Relaxed point defects in SiGeZn2Ag2Li2O8 (P1)

Each is one defect in a periodic cell, named by the atoms that it adds and removes. Nearby atoms may have rearranged, and its site needn't be the most stable one. Unless it was free, the lattice is the bulk crystal's, which may come from another functional.

Li in place of one Zn atom (Ag20Ge10Li21O80Si10Zn19, charge -1), relaxed in r2SCAN:
160
Lattice="6.7929 -5.3228 10.4722 6.8296 5.3094 -10.479 6.7889 10.6288 5.236" pbc="T T T"
Li 9.326 8.872 -7.838
Ag 7.672 6.268 -7.729
O 11.058 11.904 -6.089
O 8.948 3.547 -5.934
O 6.338 3.56 -5.931
O 8.94 8.887 -5.947
O 7.66 5.902 -5.509
Si 7.651 4.3 -5.254
Li 9.301 7.052 -5.259
Ag 10.997 9.43 -5.25
O 7.651 4.005 -3.635
O 14.46 14.668 -3.641
O 2.82 1.767 -3.33
O 5.655 1.796 -3.341
O 9.636 1.761 -3.315
O 9.649 7.109 -3.342
O 12.49 7.106 -3.325
O 12.463 12.441 -3.342
O 4.283 4.569 -2.896
O 11.099 4.567 -2.888
O 11.109 9.883 -2.902
Ag 7.689 6.275 -2.666
Li 9.323 8.875 -2.678
Zn 6.02 3.62 -2.65
Li 9.321 3.582 -2.649
Ge 11.044 6.337 -2.629
Zn 12.828 8.922 -2.65
Ge 11.059 11.636 -2.618
Ag 14.427 11.569 -2.578
Zn 12.831 14.254 -2.634
O 4.239 1.279 -0.865
O 11.062 6.588 -0.856
O 11.039 11.902 -0.859
O 11.057 1.272 -0.849
O 8.947 3.542 -0.694
O 6.335 3.594 -0.701
O 13.153 3.588 -0.699
O 8.942 8.874 -0.7
O 13.153 8.909 -0.696
O 0.885 0.604 -0.292
O 7.703 0.595 -0.288
O 7.686 5.912 -0.311
O 14.511 5.905 -0.286
O 14.507 11.221 -0.286
Zn 9.321 7.024 -0.068
Zn 2.519 1.717 -0.013
Li 5.976 1.739 -0.021
Zn 9.329 1.716 -0.021
Li 12.8 1.736 -0.016
Ag 4.229 4.261 0.005
Si 7.654 4.294 -0.022
Ag 11.042 4.277 -0.013
Si 14.473 4.28 -0.017
Li 12.792 7.049 -0.028
Li 5.981 7.058 -0.024
Si 7.651 9.612 -0.016
Ag 11.035 9.568 -0.011
Si 14.471 9.601 -0.012
Li 12.781 12.355 -0.021
Zn 16.122 12.37 -0.026
O 7.648 4.041 1.599
O 14.465 4.026 1.599
O 14.459 9.343 1.606
O 7.644 9.351 1.602
O 2.815 1.772 1.91
O 5.643 1.807 1.887
O 9.624 1.765 1.922
O 12.471 1.796 1.897
O 5.643 7.12 1.901
O 9.616 7.078 1.891
O 12.457 7.116 1.893
O 16.431 7.074 1.918
O 4.276 -0.735 2.33
O 11.096 -0.75 2.338
O 4.282 4.57 2.323
O 11.094 4.562 2.328
O 11.081 9.873 2.33
O 17.897 9.874 2.339
Ge 11.063 1.007 2.629
Zn 6.007 3.607 2.6
Li 9.312 3.578 2.594
Zn 12.835 3.605 2.607
Ag 7.616 6.249 2.647
Ge 4.24 6.321 2.638
Ge 11.046 6.319 2.613
Li 9.306 8.883 2.59
Zn 12.816 8.927 2.595
Li 16.12 8.88 2.601
Ge 11.037 11.63 2.62
Ge 17.858 11.63 2.631
Ag 7.604 0.948 2.656
Ge 4.239 1.026 2.666
Ag 14.425 6.232 2.667
Ag 14.415 11.567 2.655
O 4.244 1.302 4.398
O 11.049 1.279 4.384
O 11.031 6.603 4.368
O 8.947 -1.767 4.542
O 6.332 3.608 4.548
O 8.946 3.554 4.547
O 13.12 3.612 4.55
O 6.319 8.916 4.542
O 8.933 8.869 4.54
O 13.131 8.916 4.541
O 15.746 8.856 4.549
O 6.326 -1.709 4.55
O 7.686 5.922 4.947
O 7.695 0.598 4.95
O 14.466 5.933 4.957
Ag 11.046 -1.059 5.234
Si 7.651 -1.024 5.224
Ag 4.187 -0.931 5.236
Li 5.949 1.74 5.219
Zn 9.319 1.715 5.207
Li 12.823 1.727 5.224
Si 7.651 4.298 5.225
Ag 11.034 4.262 5.244
Si 14.467 4.292 5.213
Zn 9.311 7.038 5.21
Zn 16.117 7.004 5.199
Li 5.962 7.054 5.22
Li 12.764 7.062 5.222
Si 7.639 9.611 5.224
Si 14.453 9.601 5.227
Ag 17.837 9.565 5.243
Ag 11.02 9.593 5.257
O 7.645 -1.285 6.842
O 7.646 4.047 6.844
O 14.439 4.063 6.842
O 14.438 9.348 6.844
O 5.641 -3.506 7.145
O 12.45 1.799 7.146
O 12.432 7.133 7.141
O 16.422 7.083 7.146
O 9.612 1.768 7.153
O 9.601 7.09 7.155
O 11.072 4.57 7.583
Zn 5.993 -1.678 7.83
Li 9.304 -1.747 7.831
Li 9.301 3.575 7.839
Zn 12.815 3.617 7.822
Li 9.29 8.909 7.841
Li 16.106 8.889 7.83
Zn 12.787 8.953 7.844
Ag 7.615 0.931 7.898
Ge 11.044 1.004 7.866
Ge 11.033 6.327 7.871
Ag 14.409 6.25 7.884
O 11.031 1.275 9.622
O 11.018 6.594 9.627
O 8.934 -1.774 9.776
O 8.934 3.545 9.789
O 13.122 3.598 9.778
O 14.469 5.915 10.188
Zn 16.105 7.025 10.432
Zn 9.308 1.709 10.454
Ag 11.02 4.268 10.482
Li 12.751 7.073 10.46
Zn 12.799 3.608 13.069
Ag 14.399 6.244 13.128

One Ag vacancy (Ag19Ge10Li20O80Si10Zn20, charge -1), relaxed in r2SCAN:
159
Lattice="6.7929 -5.3228 10.4722 6.8296 5.3094 -10.479 6.7889 10.6288 5.236" pbc="T T T"
Li 9.292 8.846 -7.876
O 11.058 11.917 -6.1
O 6.347 3.599 -5.942
O 8.962 3.558 -5.935
O 8.962 8.888 -5.919
O 7.683 5.919 -5.532
Si 7.663 4.317 -5.269
Zn 9.28 7.002 -5.348
Ag 11.047 9.567 -5.239
O 14.464 14.643 -3.66
O 7.657 4.021 -3.645
O 9.631 7.087 -3.365
O 12.467 7.124 -3.351
O 2.817 1.775 -3.326
O 5.648 1.804 -3.329
O 9.631 1.763 -3.322
O 12.461 12.458 -3.336
O 4.282 4.573 -2.904
O 11.104 4.566 -2.909
O 11.098 9.893 -2.899
Zn 6.021 3.626 -2.656
Li 9.32 3.577 -2.652
Li 9.321 8.889 -2.661
Zn 12.825 8.936 -2.65
Zn 12.857 14.314 -2.659
Ag 7.631 6.243 -2.621
Ge 11.052 6.326 -2.637
Ag 14.426 11.592 -2.588
Ge 11.065 11.652 -2.611
O 11.064 1.279 -0.858
O 11.045 6.597 -0.878
O 11.043 11.912 -0.852
O 4.217 1.29 -0.843
O 8.953 3.547 -0.697
O 6.335 3.6 -0.702
O 13.15 3.591 -0.689
O 8.946 8.862 -0.707
O 13.144 8.914 -0.701
O 0.88 0.595 -0.33
O 7.7 0.604 -0.292
O 7.692 5.914 -0.309
O 14.506 5.916 -0.311
O 14.498 11.228 -0.293
Li 5.968 1.744 -0.013
Zn 9.339 1.715 -0.018
Li 12.827 1.712 0.028
Ag 4.219 4.253 0.004
Si 7.657 4.292 -0.023
Ag 11.048 4.256 0.011
Si 14.471 4.293 -0.014
Zn 9.324 7.026 -0.04
Li 5.978 7.06 -0.03
Li 12.783 7.053 -0.03
Si 7.653 9.604 -0.027
Ag 11.033 9.586 0.002
Si 14.464 9.606 -0.017
Li 12.782 12.387 -0.018
Zn 16.118 12.367 -0.034
Zn 2.472 1.699 0.052
O 7.649 4.041 1.596
O 14.46 4.078 1.603
O 7.644 9.338 1.587
O 14.453 9.349 1.601
O 5.649 1.8 1.906
O 9.625 1.755 1.92
O 12.494 1.763 1.908
O 5.642 7.12 1.89
O 9.623 7.068 1.905
O 12.45 7.125 1.891
O 16.433 7.085 1.905
O 2.783 1.771 1.952
O 11.086 -0.758 2.345
O 4.287 -0.739 2.336
O 4.27 4.569 2.338
O 11.113 4.551 2.341
O 11.075 9.886 2.336
O 17.896 9.878 2.326
Ge 4.213 1.022 2.624
Ge 11.086 1.006 2.619
Zn 12.859 3.525 2.596
Zn 6.002 3.611 2.588
Li 9.321 3.567 2.591
Ge 4.238 6.325 2.624
Ge 11.056 6.306 2.623
Li 9.304 8.882 2.589
Zn 12.808 8.936 2.594
Li 16.119 8.891 2.592
Ge 11.029 11.642 2.641
Ge 17.854 11.634 2.623
Ag 7.62 0.947 2.651
Ag 7.612 6.254 2.651
Ag 14.425 6.25 2.659
Ag 14.411 11.573 2.65
O 4.231 1.289 4.385
O 11.041 1.275 4.38
O 11.036 6.596 4.377
O 8.943 -1.766 4.547
O 6.331 -1.716 4.543
O 6.329 3.609 4.538
O 8.941 3.556 4.542
O 13.145 3.612 4.547
O 6.315 8.915 4.528
O 8.93 8.866 4.526
O 13.13 8.92 4.54
O 15.751 8.869 4.54
O 7.683 5.922 4.946
O 7.684 0.599 4.954
O 14.492 5.931 4.957
Ag 4.214 -1.03 5.224
Si 7.65 -1.023 5.227
Ag 11.049 -1.047 5.22
Li 5.964 1.748 5.208
Zn 9.32 1.714 5.191
Li 12.826 1.712 5.163
Si 7.648 4.3 5.221
Ag 11.04 4.252 5.23
Si 14.462 4.304 5.226
Zn 16.127 7.033 5.207
Li 5.967 7.074 5.225
Zn 9.307 7.052 5.209
Li 12.771 7.064 5.219
Si 7.637 9.613 5.225
Ag 11.004 9.59 5.248
Si 14.454 9.609 5.219
Ag 17.851 9.58 5.255
O 7.642 -1.281 6.845
O 7.637 4.047 6.841
O 14.447 4.05 6.847
O 14.446 9.349 6.836
O 5.633 -3.501 7.127
O 9.608 1.772 7.143
O 12.443 1.806 7.111
O 12.439 7.131 7.139
O 9.604 7.107 7.154
O 16.419 7.086 7.153
O 11.066 4.577 7.571
Zn 6.004 -1.697 7.847
Li 9.3 -1.747 7.848
Ge 11.043 1.009 7.848
Li 9.297 3.579 7.83
Zn 12.799 3.618 7.81
Li 16.108 8.898 7.834
Li 9.256 8.954 7.823
Zn 12.798 8.955 7.83
Ag 7.602 0.939 7.884
Ge 11.03 6.335 7.864
Ag 14.411 6.26 7.888
O 11.034 1.281 9.606
O 11.021 6.598 9.622
O 8.928 -1.777 9.796
O 8.928 3.553 9.781
O 13.124 3.593 9.76
O 14.479 5.907 10.182
Zn 9.307 1.713 10.438
Zn 16.109 7.029 10.443
Ag 11.021 4.271 10.472
Li 12.761 7.06 10.45
Zn 12.8 3.613 13.066
Ag 14.391 6.241 13.124
